Relaxed structures from a DFT study of AlMe3 adsorbed on hydroxylated rutile SnO2(110), with 4.7 terminal OH and 4.7 bridging OH per nm²

They can include metastable forms and reference structures, such as a clean host or a free molecule. Learned potentials proposed many of the starting structures, and made any amorphous part.

A slab (AlC3H33O108Sn48), relaxed in r2SCAN+rVV10 with the first 90 atoms held:
193
Lattice="11.7086 0 0 4.0184 10.9974 0 0 0 36" pbc="T T F"
H 0.828 0.143 5.003
H 3.453 1.976 5.006
H 6.062 3.806 5
H 8.692 5.643 5.003
H 11.317 7.475 5.007
H 13.927 9.304 5.001
O 2.922 1.295 5.444
O 5.537 3.125 5.444
O 8.164 4.962 5.444
O 10.786 6.794 5.445
O 13.402 8.622 5.445
O 4.319 10.459 5.444
H 6.565 1.755 5.693
H 9.187 3.588 5.692
H 11.807 5.422 5.694
H 2.718 7.256 5.695
H 5.341 9.089 5.694
H 7.963 10.921 5.693
O 7.095 1.01 6.107
O 9.716 2.843 6.107
O 12.337 4.676 6.109
O 3.249 6.51 6.108
O 5.871 8.343 6.108
O 8.492 10.176 6.108
O 9.669 0.12 7.24
O 12.29 1.953 7.241
O 3.202 3.786 7.242
O 5.824 5.619 7.24
O 8.445 7.452 7.241
O 11.066 9.284 7.242
Sn 2.659 1.777 7.392
Sn 5.279 3.61 7.392
Sn 7.901 5.443 7.391
Sn 10.522 7.275 7.392
Sn 13.143 9.109 7.392
Sn 4.056 10.942 7.392
Sn 8.5 1.793 7.465
Sn 11.122 3.626 7.466
Sn 2.034 5.459 7.466
Sn 4.655 7.292 7.465
Sn 7.277 9.125 7.465
Sn 9.898 10.958 7.466
O 4.719 1.633 7.638
O 7.339 3.466 7.635
O 9.961 5.299 7.638
O 12.582 7.132 7.638
O 3.494 8.965 7.635
O 6.116 10.798 7.637
O 7.262 0.776 8.745
O 9.883 2.609 8.745
O 12.504 4.442 8.746
O 3.417 6.274 8.745
O 6.038 8.107 8.745
O 8.659 9.94 8.746
O 11.658 0.071 9.449
O 2.571 1.904 9.449
O 5.192 3.738 9.449
O 7.813 5.571 9.449
O 10.434 7.403 9.45
O 13.056 9.236 9.45
Sn 1.314 0.911 10.747
O 5.114 1.058 10.712
Sn 3.936 2.744 10.747
O 7.735 2.891 10.712
Sn 6.556 4.577 10.747
O 10.356 4.724 10.713
Sn 9.178 6.41 10.747
O 12.977 6.557 10.713
Sn 11.799 8.243 10.747
O 3.89 8.39 10.713
Sn 14.42 10.076 10.748
O 6.511 10.223 10.714
Sn 7.173 0.904 10.802
Sn 9.794 2.737 10.802
Sn 12.415 4.57 10.802
Sn 3.328 6.403 10.802
Sn 5.949 8.236 10.802
Sn 8.57 10.069 10.803
O 9.226 0.759 10.857
O 11.847 2.592 10.857
O 2.76 4.425 10.857
O 5.381 6.258 10.858
O 8.002 8.091 10.858
O 10.623 9.924 10.857
O 2.657 1.782 12.054
O 5.278 3.615 12.054
O 7.899 5.448 12.054
O 10.52 7.28 12.055
O 13.141 9.114 12.055
O 4.054 10.947 12.054
O 7.125 0.976 12.848
O 12.366 4.636 12.848
O 3.281 6.472 12.848
O 5.898 8.303 12.846
O 8.523 10.14 12.846
O 9.747 2.807 12.851
O 9.643 0.164 14.043
O 8.417 7.495 14.048
O 11.04 9.331 14.047
Sn 11.695 0.018 14.101
Sn 2.607 1.851 14.099
O 12.261 1.996 14.053
Sn 5.232 3.683 14.106
O 3.18 3.828 14.055
Sn 7.851 5.516 14.1
O 5.798 5.661 14.052
Sn 10.472 7.35 14.097
Sn 7.24 9.176 14.146
Sn 13.095 9.183 14.1
Sn 5.849 0.015 14.153
O 4.668 1.698 14.191
Sn 8.469 1.844 14.153
O 7.288 3.529 14.195
Sn 11.084 3.678 14.164
O 9.908 5.363 14.18
Sn 13.709 5.51 14.152
O 12.532 7.197 14.186
Sn 4.622 7.343 14.159
O 3.444 9.029 14.185
O 6.063 10.863 14.185
O 12.457 4.513 15.447
O 3.369 6.343 15.449
O 8.598 10.027 15.439
O 7.208 0.868 15.457
O 9.811 2.687 15.466
O 5.987 8.191 15.453
O 10.387 7.468 16.145
O 11.607 0.139 16.158
O 2.531 1.959 16.157
O 5.165 3.793 16.175
O 7.771 5.62 16.158
O 13.012 9.317 16.154
O 10.307 4.785 17.221
O 12.936 6.616 17.249
O 5.078 1.125 17.294
O 3.838 8.447 17.257
O 6.472 10.287 17.283
Sn 1.281 0.955 17.438
Sn 3.901 2.787 17.434
O 7.669 2.928 17.403
Sn 9.155 6.456 17.43
Sn 11.775 8.281 17.423
Sn 14.392 10.118 17.445
Sn 7.132 0.948 17.517
Sn 9.753 2.813 17.531
Sn 6.532 4.633 17.454
Sn 12.364 4.643 17.504
Sn 3.284 6.467 17.508
Sn 5.898 8.309 17.515
Sn 8.524 10.127 17.485
O 11.831 2.628 17.64
O 2.728 4.459 17.639
O 5.364 6.305 17.64
O 10.594 9.942 17.583
O 9.202 0.803 17.688
O 7.979 8.129 17.651
O 2.687 1.748 18.799
O 5.228 3.686 18.793
O 7.941 5.423 18.795
O 10.559 7.24 18.782
O 13.166 9.073 18.79
O 4.092 10.902 18.793
H 3.208 1.018 19.231
H 8.479 4.693 19.228
H 11.093 6.492 19.196
H 13.692 8.333 19.216
H 4.62 10.156 19.216
O 9.615 3.419 19.448
O 12.084 5.127 19.442
O 8.364 10.643 19.44
O 6.752 1.004 19.534
H 5.621 3.213 19.549
O 3.029 6.954 19.452
O 5.624 8.786 19.456
H 5.95 0.441 19.663
H 11.481 4.475 19.835
H 2.526 6.27 19.916
H 5.092 8.107 19.896
H 8.024 9.94 20.008
H 9.399 2.722 20.091
H 9.762 0.757 20.481
H 7.157 4.135 20.924
Al 7.309 1.453 21.293
C 9.27 1.092 21.402
C 6.734 3.345 21.554
H 5.646 3.494 21.577
H 9.9 1.873 21.843
H 10.407 10.132 22.027
H 9.354 0.24 22.087
H 5.13 0.354 22.225
C 6.206 0.175 22.321
H 7.058 3.603 22.572
H 6.433 0.236 23.391

A slab (AlC3H33O108Sn48), relaxed in r2SCAN+rVV10 with the first 90 atoms held:
193
Lattice="11.7086 0 0 4.0184 10.9974 0 0 0 36" pbc="T T F"
H 0.828 0.143 5.003
H 3.453 1.976 5.006
H 6.062 3.806 5
H 8.692 5.643 5.003
H 11.317 7.475 5.007
H 13.927 9.304 5.001
O 2.922 1.295 5.444
O 5.537 3.125 5.444
O 8.164 4.962 5.444
O 10.786 6.794 5.445
O 13.402 8.622 5.445
O 4.319 10.459 5.444
H 6.565 1.755 5.693
H 9.187 3.588 5.692
H 11.807 5.422 5.694
H 2.718 7.256 5.695
H 5.341 9.089 5.694
H 7.963 10.921 5.693
O 7.095 1.01 6.107
O 9.716 2.843 6.107
O 12.337 4.676 6.109
O 3.249 6.51 6.108
O 5.871 8.343 6.108
O 8.492 10.176 6.108
O 9.669 0.12 7.24
O 12.29 1.953 7.241
O 3.202 3.786 7.242
O 5.824 5.619 7.24
O 8.445 7.452 7.241
O 11.066 9.284 7.242
Sn 2.659 1.777 7.392
Sn 5.279 3.61 7.392
Sn 7.901 5.443 7.391
Sn 10.522 7.275 7.392
Sn 13.143 9.109 7.392
Sn 4.056 10.942 7.392
Sn 8.5 1.793 7.465
Sn 11.122 3.626 7.466
Sn 2.034 5.459 7.466
Sn 4.655 7.292 7.465
Sn 7.277 9.125 7.465
Sn 9.898 10.958 7.466
O 4.719 1.633 7.638
O 7.339 3.466 7.635
O 9.961 5.299 7.638
O 12.582 7.132 7.638
O 3.494 8.965 7.635
O 6.116 10.798 7.637
O 7.262 0.776 8.745
O 9.883 2.609 8.745
O 12.504 4.442 8.746
O 3.417 6.274 8.745
O 6.038 8.107 8.745
O 8.659 9.94 8.746
O 11.658 0.071 9.449
O 2.571 1.904 9.449
O 5.192 3.738 9.449
O 7.813 5.571 9.449
O 10.434 7.403 9.45
O 13.056 9.236 9.45
Sn 1.314 0.911 10.747
O 5.114 1.058 10.712
Sn 3.936 2.744 10.747
O 7.735 2.891 10.712
Sn 6.556 4.577 10.747
O 10.356 4.724 10.713
Sn 9.178 6.41 10.747
O 12.977 6.557 10.713
Sn 11.799 8.243 10.747
O 3.89 8.39 10.713
Sn 14.42 10.076 10.748
O 6.511 10.223 10.714
Sn 7.173 0.904 10.802
Sn 9.794 2.737 10.802
Sn 12.415 4.57 10.802
Sn 3.328 6.403 10.802
Sn 5.949 8.236 10.802
Sn 8.57 10.069 10.803
O 9.226 0.759 10.857
O 11.847 2.592 10.857
O 2.76 4.425 10.857
O 5.381 6.258 10.858
O 8.002 8.091 10.858
O 10.623 9.924 10.857
O 2.657 1.782 12.054
O 5.278 3.615 12.054
O 7.899 5.448 12.054
O 10.52 7.28 12.055
O 13.141 9.114 12.055
O 4.054 10.947 12.054
O 7.125 0.976 12.848
O 12.366 4.636 12.848
O 3.281 6.472 12.847
O 5.898 8.303 12.846
O 8.523 10.141 12.846
O 9.747 2.807 12.851
O 9.643 0.165 14.043
O 8.417 7.495 14.048
O 11.04 9.331 14.047
Sn 11.695 0.018 14.101
Sn 2.607 1.851 14.099
O 12.261 1.997 14.053
Sn 5.232 3.684 14.106
O 3.18 3.828 14.055
Sn 7.851 5.516 14.1
O 5.798 5.661 14.052
Sn 10.472 7.35 14.096
Sn 7.24 9.176 14.146
Sn 13.095 9.183 14.1
Sn 5.849 0.015 14.153
O 4.668 1.698 14.191
Sn 8.468 1.844 14.153
O 7.288 3.529 14.195
Sn 11.084 3.678 14.164
O 9.908 5.363 14.18
Sn 13.709 5.51 14.152
O 12.532 7.198 14.186
Sn 4.622 7.343 14.159
O 3.444 9.029 14.185
O 6.063 10.863 14.185
O 12.457 4.514 15.446
O 3.369 6.343 15.449
O 8.598 10.027 15.439
O 7.208 0.868 15.457
O 9.811 2.687 15.466
O 5.987 8.191 15.453
O 10.387 7.469 16.145
O 11.607 0.139 16.158
O 2.531 1.959 16.157
O 5.165 3.793 16.174
O 7.771 5.621 16.158
O 13.011 9.317 16.154
O 10.307 4.786 17.221
O 12.936 6.617 17.249
O 5.078 1.125 17.294
O 3.838 8.447 17.257
O 6.472 10.287 17.283
Sn 1.281 0.956 17.438
Sn 3.9 2.788 17.433
O 7.67 2.929 17.403
Sn 9.155 6.457 17.429
Sn 11.775 8.281 17.423
Sn 14.392 10.119 17.445
Sn 7.132 0.949 17.518
Sn 9.753 2.813 17.53
Sn 6.532 4.633 17.453
Sn 12.363 4.643 17.503
Sn 3.284 6.467 17.508
Sn 5.898 8.31 17.515
Sn 8.524 10.127 17.485
O 11.831 2.628 17.64
O 2.728 4.459 17.639
O 5.363 6.306 17.64
O 10.594 9.943 17.584
O 9.202 0.803 17.688
O 7.979 8.129 17.651
O 2.687 1.749 18.799
O 5.227 3.686 18.791
O 7.942 5.423 18.794
O 10.558 7.241 18.782
O 13.166 9.073 18.79
O 4.092 10.902 18.793
H 3.208 1.019 19.231
H 8.48 4.693 19.227
H 11.093 6.492 19.196
H 13.692 8.333 19.216
H 4.62 10.157 19.216
O 9.616 3.42 19.448
O 12.083 5.128 19.442
O 8.364 10.642 19.44
O 6.753 1.004 19.535
O 3.028 6.955 19.451
O 5.624 8.787 19.456
H 5.619 3.216 19.551
H 5.953 0.44 19.665
H 11.48 4.475 19.835
H 2.524 6.271 19.915
H 5.093 8.108 19.897
H 8.023 9.939 20.007
H 9.398 2.725 20.091
H 9.756 0.755 20.503
H 7.149 4.146 20.916
Al 7.302 1.464 21.294
C 9.262 1.108 21.416
C 6.724 3.357 21.546
H 5.636 3.507 21.566
H 9.892 1.896 21.845
H 10.396 10.147 22.037
H 9.345 0.268 22.116
H 5.119 0.372 22.226
C 6.195 0.192 22.325
H 7.045 3.616 22.564
H 6.421 0.259 23.395

A slab (AlC3H33O108Sn48), relaxed in r2SCAN+rVV10 with the first 90 atoms held:
193
Lattice="11.7086 0 0 4.0184 10.9974 0 0 0 36" pbc="T T F"
H 0.828 0.143 5.003
H 3.453 1.976 5.006
H 6.062 3.806 5
H 8.692 5.643 5.003
H 11.317 7.475 5.007
H 13.927 9.304 5.001
O 2.922 1.295 5.444
O 5.537 3.125 5.444
O 8.164 4.962 5.444
O 10.786 6.794 5.445
O 13.402 8.622 5.445
O 4.319 10.459 5.444
H 6.565 1.755 5.693
H 9.187 3.588 5.692
H 11.807 5.422 5.694
H 2.718 7.256 5.695
H 5.341 9.089 5.694
H 7.963 10.921 5.693
O 7.095 1.01 6.107
O 9.716 2.843 6.107
O 12.337 4.676 6.109
O 3.249 6.51 6.108
O 5.871 8.343 6.108
O 8.492 10.176 6.108
O 9.669 0.12 7.24
O 12.29 1.953 7.241
O 3.202 3.786 7.242
O 5.824 5.619 7.24
O 8.445 7.452 7.241
O 11.066 9.284 7.242
Sn 2.659 1.777 7.392
Sn 5.279 3.61 7.392
Sn 7.901 5.443 7.391
Sn 10.522 7.275 7.392
Sn 13.143 9.109 7.392
Sn 4.056 10.942 7.392
Sn 8.5 1.793 7.465
Sn 11.122 3.626 7.466
Sn 2.034 5.459 7.466
Sn 4.655 7.292 7.465
Sn 7.277 9.125 7.465
Sn 9.898 10.958 7.466
O 4.719 1.633 7.638
O 7.339 3.466 7.635
O 9.961 5.299 7.638
O 12.582 7.132 7.638
O 3.494 8.965 7.635
O 6.116 10.798 7.637
O 7.262 0.776 8.745
O 9.883 2.609 8.745
O 12.504 4.442 8.746
O 3.417 6.274 8.745
O 6.038 8.107 8.745
O 8.659 9.94 8.746
O 11.658 0.071 9.449
O 2.571 1.904 9.449
O 5.192 3.738 9.449
O 7.813 5.571 9.449
O 10.434 7.403 9.45
O 13.056 9.236 9.45
Sn 1.314 0.911 10.747
O 5.114 1.058 10.712
Sn 3.936 2.744 10.747
O 7.735 2.891 10.712
Sn 6.556 4.577 10.747
O 10.356 4.724 10.713
Sn 9.178 6.41 10.747
O 12.977 6.557 10.713
Sn 11.799 8.243 10.747
O 3.89 8.39 10.713
Sn 14.42 10.076 10.748
O 6.511 10.223 10.714
Sn 7.173 0.904 10.802
Sn 9.794 2.737 10.802
Sn 12.415 4.57 10.802
Sn 3.328 6.403 10.802
Sn 5.949 8.236 10.802
Sn 8.57 10.069 10.803
O 9.226 0.759 10.857
O 11.847 2.592 10.857
O 2.76 4.425 10.857
O 5.381 6.258 10.858
O 8.002 8.091 10.858
O 10.623 9.924 10.857
O 2.657 1.782 12.054
O 5.278 3.615 12.054
O 7.899 5.448 12.054
O 10.52 7.28 12.055
O 13.141 9.114 12.055
O 4.054 10.947 12.054
O 7.125 0.976 12.848
O 12.366 4.636 12.848
O 3.281 6.472 12.847
O 5.898 8.303 12.846
O 8.523 10.14 12.846
O 9.747 2.807 12.851
O 9.643 0.164 14.043
O 8.417 7.495 14.048
O 11.04 9.331 14.047
Sn 11.695 0.017 14.101
Sn 2.607 1.851 14.099
O 12.261 1.996 14.053
Sn 5.232 3.683 14.106
O 3.18 3.828 14.055
Sn 7.851 5.516 14.1
O 5.798 5.661 14.052
Sn 10.472 7.35 14.097
Sn 7.24 9.176 14.146
Sn 13.095 9.183 14.1
Sn 5.849 0.015 14.153
O 4.668 1.698 14.191
Sn 8.469 1.844 14.153
O 7.288 3.529 14.195
Sn 11.084 3.678 14.164
O 9.908 5.363 14.18
Sn 13.709 5.51 14.152
O 12.532 7.197 14.186
Sn 4.622 7.343 14.159
O 3.444 9.029 14.185
O 6.063 10.863 14.185
O 12.457 4.513 15.446
O 3.369 6.343 15.449
O 8.598 10.027 15.439
O 7.208 0.868 15.457
O 9.811 2.687 15.466
O 5.987 8.191 15.452
O 10.387 7.468 16.145
O 11.607 0.139 16.158
O 2.531 1.959 16.157
O 5.165 3.793 16.174
O 7.771 5.62 16.158
O 13.012 9.317 16.154
O 10.307 4.785 17.221
O 12.936 6.617 17.249
O 5.078 1.125 17.294
O 3.838 8.447 17.257
O 6.472 10.287 17.283
Sn 1.281 0.955 17.438
Sn 3.901 2.787 17.434
O 7.669 2.928 17.403
Sn 9.155 6.456 17.429
Sn 11.775 8.281 17.423
Sn 14.391 10.118 17.445
Sn 7.132 0.948 17.517
Sn 9.753 2.812 17.531
Sn 6.532 4.633 17.453
Sn 12.364 4.643 17.503
Sn 3.284 6.467 17.508
Sn 5.898 8.309 17.515
Sn 8.524 10.127 17.484
O 11.831 2.628 17.64
O 2.728 4.459 17.638
O 5.364 6.305 17.64
O 10.594 9.942 17.583
O 9.201 0.803 17.688
O 7.979 8.129 17.65
O 2.687 1.748 18.799
O 5.227 3.686 18.792
O 7.941 5.422 18.795
O 10.558 7.241 18.782
O 13.166 9.073 18.79
O 4.091 10.902 18.793
H 3.207 1.018 19.231
H 8.479 4.693 19.228
H 11.093 6.493 19.197
H 13.692 8.333 19.216
H 4.619 10.157 19.217
O 9.615 3.418 19.448
O 12.085 5.128 19.442
O 8.364 10.642 19.44
O 6.752 1.002 19.534
O 3.029 6.954 19.451
O 5.624 8.786 19.456
H 5.617 3.219 19.553
H 5.951 0.439 19.664
H 11.483 4.475 19.836
H 2.525 6.27 19.915
H 5.093 8.107 19.896
H 8.023 9.938 20.007
H 9.398 2.721 20.09
H 9.758 0.754 20.494
H 7.147 4.14 20.92
Al 7.303 1.457 21.292
C 9.264 1.099 21.41
C 6.725 3.349 21.549
H 5.637 3.497 21.573
H 9.893 1.884 21.846
H 10.393 10.14 22.029
H 9.346 0.254 22.104
H 5.121 0.367 22.226
C 6.196 0.183 22.321
H 7.049 3.607 22.567
H 6.424 0.246 23.391

A slab (AlC3H33O108Sn48), relaxed in r2SCAN+rVV10 with the first 90 atoms held:
193
Lattice="11.7086 0 0 4.0184 10.9974 0 0 0 36" pbc="T T F"
H 0.828 0.143 5.003
H 3.453 1.976 5.006
H 6.062 3.806 5
H 8.692 5.643 5.003
H 11.317 7.475 5.007
H 13.927 9.304 5.001
O 2.922 1.295 5.444
O 5.537 3.125 5.444
O 8.164 4.962 5.444
O 10.786 6.794 5.445
O 13.402 8.622 5.445
O 4.319 10.459 5.444
H 6.565 1.755 5.693
H 9.187 3.588 5.692
H 11.807 5.422 5.694
H 2.718 7.256 5.695
H 5.341 9.089 5.694
H 7.963 10.921 5.693
O 7.095 1.01 6.107
O 9.716 2.843 6.107
O 12.337 4.676 6.109
O 3.249 6.51 6.108
O 5.871 8.343 6.108
O 8.492 10.176 6.108
O 9.669 0.12 7.24
O 12.29 1.953 7.241
O 3.202 3.786 7.242
O 5.824 5.619 7.24
O 8.445 7.452 7.241
O 11.066 9.284 7.242
Sn 2.659 1.777 7.392
Sn 5.279 3.61 7.392
Sn 7.901 5.443 7.391
Sn 10.522 7.275 7.392
Sn 13.143 9.109 7.392
Sn 4.056 10.942 7.392
Sn 8.5 1.793 7.465
Sn 11.122 3.626 7.466
Sn 2.034 5.459 7.466
Sn 4.655 7.292 7.465
Sn 7.277 9.125 7.465
Sn 9.898 10.958 7.466
O 4.719 1.633 7.638
O 7.339 3.466 7.635
O 9.961 5.299 7.638
O 12.582 7.132 7.638
O 3.494 8.965 7.635
O 6.116 10.798 7.637
O 7.262 0.776 8.745
O 9.883 2.609 8.745
O 12.504 4.442 8.746
O 3.417 6.274 8.745
O 6.038 8.107 8.745
O 8.659 9.94 8.746
O 11.658 0.071 9.449
O 2.571 1.904 9.449
O 5.192 3.738 9.449
O 7.813 5.571 9.449
O 10.434 7.403 9.45
O 13.056 9.236 9.45
Sn 1.314 0.911 10.747
O 5.114 1.058 10.712
Sn 3.936 2.744 10.747
O 7.735 2.891 10.712
Sn 6.556 4.577 10.747
O 10.356 4.724 10.713
Sn 9.178 6.41 10.747
O 12.977 6.557 10.713
Sn 11.799 8.243 10.747
O 3.89 8.39 10.713
Sn 14.42 10.076 10.748
O 6.511 10.223 10.714
Sn 7.173 0.904 10.802
Sn 9.794 2.737 10.802
Sn 12.415 4.57 10.802
Sn 3.328 6.403 10.802
Sn 5.949 8.236 10.802
Sn 8.57 10.069 10.803
O 9.226 0.759 10.857
O 11.847 2.592 10.857
O 2.76 4.425 10.857
O 5.381 6.258 10.858
O 8.002 8.091 10.858
O 10.623 9.924 10.857
O 2.657 1.782 12.054
O 5.278 3.615 12.054
O 7.899 5.448 12.054
O 10.52 7.28 12.055
O 13.141 9.114 12.055
O 4.054 10.947 12.054
O 3.266 6.462 12.848
O 5.913 8.315 12.847
O 7.13 0.967 12.868
O 9.753 2.8 12.87
O 12.361 4.627 12.867
O 8.534 10.141 12.863
Sn 11.702 0.012 14.096
O 9.646 0.158 14.122
Sn 2.615 1.848 14.103
O 12.269 1.994 14.124
Sn 5.231 3.679 14.099
O 3.175 3.832 14.098
Sn 7.854 5.511 14.095
Sn 13.698 5.502 14.149
O 5.795 5.663 14.087
Sn 4.621 7.342 14.093
Sn 10.476 7.344 14.1
O 8.419 7.497 14.103
Sn 7.257 9.185 14.145
Sn 13.093 9.177 14.098
O 11.04 9.325 14.109
Sn 5.849 0.012 14.169
O 4.67 1.697 14.238
Sn 8.467 1.843 14.168
O 7.287 3.528 14.237
Sn 11.089 3.677 14.179
O 9.911 5.362 14.237
O 12.535 7.192 14.23
O 3.444 9.022 14.228
O 6.07 10.86 14.23
O 5.948 8.2 15.441
O 7.197 0.848 15.503
O 9.833 2.686 15.494
O 12.455 4.554 15.521
O 3.362 6.389 15.453
O 8.585 10.04 15.508
O 11.656 0.07 16.202
O 2.549 1.957 16.209
O 5.131 3.803 16.2
O 7.764 5.635 16.184
O 10.418 7.449 16.199
O 13.03 9.253 16.21
O 7.685 2.938 17.319
Sn 6.54 4.6 17.439
O 10.325 4.784 17.368
Sn 5.935 8.271 17.437
Sn 14.377 10.13 17.447
O 6.427 10.258 17.439
Sn 1.281 0.969 17.455
Sn 7.13 0.965 17.545
O 5.055 1.098 17.461
Sn 3.91 2.788 17.489
Sn 9.748 2.808 17.531
Sn 3.317 6.438 17.45
Sn 9.155 6.44 17.452
O 12.997 6.653 17.509
Sn 11.749 8.296 17.482
Sn 12.382 4.644 17.578
O 3.867 8.443 17.581
Sn 8.509 10.116 17.556
O 9.203 0.792 17.699
O 11.829 2.635 17.741
O 5.367 6.29 17.748
O 7.975 8.101 17.657
O 2.761 4.479 17.767
O 10.58 9.96 17.799
O 7.934 5.387 18.849
O 2.654 1.754 18.88
O 5.322 3.589 18.872
O 10.535 7.242 18.868
O 13.116 9.167 18.894
O 4.014 10.987 18.89
H 8.472 4.636 19.234
H 3.133 1.027 19.333
H 5.851 2.85 19.275
H 11.065 6.5 19.274
H 13.587 8.448 19.343
H 11.248 0.659 19.423
O 7.002 1.501 19.532
O 9.469 3.185 19.518
O 12.153 5.102 19.562
O 5.863 8.412 19.607
O 8.012 10.254 19.576
O 3.317 6.807 19.701
H 8.783 2.564 19.818
H 6.56 9.076 19.842
H 11.611 4.418 19.98
H 6.731 0.76 20.082
H 2.688 6.197 20.118
H 8.767 10.043 20.136
H 5.875 6.022 20.316
Al 4.573 7.722 20.549
H 5.969 4.705 21.387
C 5.956 5.796 21.392
H 8.081 6.123 21.404
H 5.052 6.054 21.967
C 7.211 6.408 21.994
H 7.17 7.5 22.005
H 3.557 9.523 21.974
C 4.058 8.576 22.199
H 3.363 7.976 22.791
H 4.916 8.813 22.832
H 7.355 6.07 23.02

A slab (H24O108Sn48), relaxed in r2SCAN+rVV10 with the first 90 atoms held:
180
Lattice="11.7086 0 0 4.0184 10.9974 0 0 0 32" pbc="T T F"
H 0.828 0.143 5.003
H 3.453 1.976 5.006
H 6.062 3.806 5
H 8.692 5.643 5.003
H 11.317 7.475 5.007
H 13.927 9.304 5.001
O 2.922 1.295 5.444
O 5.537 3.125 5.444
O 8.164 4.962 5.444
O 10.786 6.794 5.445
O 13.402 8.622 5.445
O 4.319 10.459 5.444
H 6.565 1.755 5.693
H 9.187 3.588 5.692
H 11.807 5.422 5.694
H 2.718 7.256 5.695
H 5.341 9.089 5.694
H 7.963 10.921 5.693
O 7.095 1.01 6.107
O 9.716 2.843 6.107
O 12.337 4.676 6.109
O 3.249 6.51 6.108
O 5.871 8.343 6.108
O 8.492 10.176 6.108
O 9.669 0.12 7.24
O 12.29 1.953 7.241
O 3.202 3.786 7.242
O 5.824 5.619 7.24
O 8.445 7.452 7.241
O 11.066 9.284 7.242
Sn 2.659 1.777 7.392
Sn 5.279 3.61 7.392
Sn 7.901 5.443 7.391
Sn 10.522 7.275 7.392
Sn 13.143 9.109 7.392
Sn 4.056 10.942 7.392
Sn 8.5 1.793 7.465
Sn 11.122 3.626 7.466
Sn 2.034 5.459 7.466
Sn 4.655 7.292 7.465
Sn 7.277 9.125 7.465
Sn 9.898 10.958 7.466
O 4.719 1.633 7.638
O 7.339 3.466 7.635
O 9.961 5.299 7.638
O 12.582 7.132 7.638
O 3.494 8.965 7.635
O 6.116 10.798 7.637
O 7.262 0.776 8.745
O 9.883 2.609 8.745
O 12.504 4.442 8.746
O 3.417 6.274 8.745
O 6.038 8.107 8.745
O 8.659 9.94 8.746
O 11.658 0.071 9.449
O 2.571 1.904 9.449
O 5.192 3.738 9.449
O 7.813 5.571 9.449
O 10.434 7.403 9.45
O 13.056 9.236 9.45
Sn 1.314 0.911 10.747
O 5.114 1.058 10.712
Sn 3.936 2.744 10.747
O 7.735 2.891 10.712
Sn 6.556 4.577 10.747
O 10.356 4.724 10.713
Sn 9.178 6.41 10.747
O 12.977 6.557 10.713
Sn 11.799 8.243 10.747
O 3.89 8.39 10.713
Sn 14.42 10.076 10.748
O 6.511 10.223 10.714
Sn 7.173 0.904 10.802
Sn 9.794 2.737 10.802
Sn 12.415 4.57 10.802
Sn 3.328 6.403 10.802
Sn 5.949 8.236 10.802
Sn 8.57 10.069 10.803
O 9.226 0.759 10.857
O 11.847 2.592 10.857
O 2.76 4.425 10.857
O 5.381 6.258 10.858
O 8.002 8.091 10.858
O 10.623 9.924 10.857
O 2.657 1.782 12.054
O 5.278 3.615 12.054
O 7.899 5.448 12.054
O 10.52 7.28 12.055
O 13.141 9.114 12.055
O 4.054 10.947 12.054
O 7.125 0.971 12.846
O 9.747 2.804 12.847
O 12.37 4.638 12.847
O 8.517 10.133 12.85
O 3.285 6.474 12.851
O 5.901 8.306 12.853
O 3.176 3.833 14.047
O 11.039 9.329 14.047
Sn 5.841 0.01 14.15
Sn 11.699 0.014 14.1
O 9.645 0.163 14.054
Sn 2.61 1.853 14.097
O 12.263 1.994 14.054
Sn 5.23 3.682 14.099
Sn 7.851 5.516 14.099
O 5.797 5.66 14.053
Sn 10.472 7.349 14.099
O 8.419 7.495 14.054
Sn 13.092 9.181 14.097
O 4.667 1.698 14.18
Sn 8.465 1.843 14.151
O 7.289 3.528 14.184
Sn 11.09 3.679 14.15
O 9.91 5.361 14.185
Sn 13.712 5.515 14.156
O 12.531 7.196 14.179
Sn 4.626 7.345 14.166
O 3.442 9.029 14.194
Sn 7.239 9.173 14.171
O 6.065 10.865 14.191
O 7.205 0.852 15.448
O 9.833 2.682 15.447
O 12.451 4.52 15.451
O 3.354 6.369 15.461
O 5.976 8.19 15.473
O 8.602 10.032 15.455
O 11.622 0.12 16.163
O 2.53 1.979 16.152
O 5.144 3.791 16.154
O 7.772 5.627 16.153
O 10.404 7.462 16.151
O 13.008 9.292 16.154
O 5.062 1.119 17.282
O 7.683 2.951 17.268
O 10.306 4.782 17.278
O 12.928 6.619 17.271
O 3.858 8.47 17.348
O 6.443 10.281 17.285
Sn 1.293 0.962 17.42
Sn 3.903 2.794 17.444
Sn 6.52 4.623 17.427
Sn 9.149 6.459 17.426
Sn 11.764 8.289 17.442
Sn 14.378 10.116 17.424
Sn 7.119 0.974 17.504
Sn 9.742 2.808 17.495
Sn 12.368 4.644 17.509
Sn 3.281 6.477 17.523
Sn 8.516 10.139 17.515
O 9.191 0.793 17.643
O 5.341 6.276 17.616
O 8.008 8.136 17.585
Sn 5.917 8.293 17.558
O 11.827 2.636 17.659
O 2.734 4.464 17.661
O 10.599 9.965 17.661
O 2.683 1.735 18.797
O 5.31 3.576 18.798
O 7.929 5.411 18.787
O 10.548 7.239 18.795
O 13.171 9.079 18.799
O 4.025 10.991 18.795
H 3.21 0.978 19.202
H 5.839 2.835 19.213
H 8.451 4.682 19.216
H 11.079 6.496 19.21
H 13.705 8.331 19.209
H 11.321 0.572 19.46
O 6.892 1.46 19.46
O 9.503 3.191 19.466
O 12.111 5.122 19.461
O 2.997 6.944 19.468
O 5.973 8.511 19.523
O 8.23 10.595 19.461
H 8.855 2.568 19.832
H 6.382 0.778 19.92
H 11.588 4.443 19.909
H 2.456 6.262 19.893
H 5.231 8.058 19.942
H 7.659 9.917 19.858
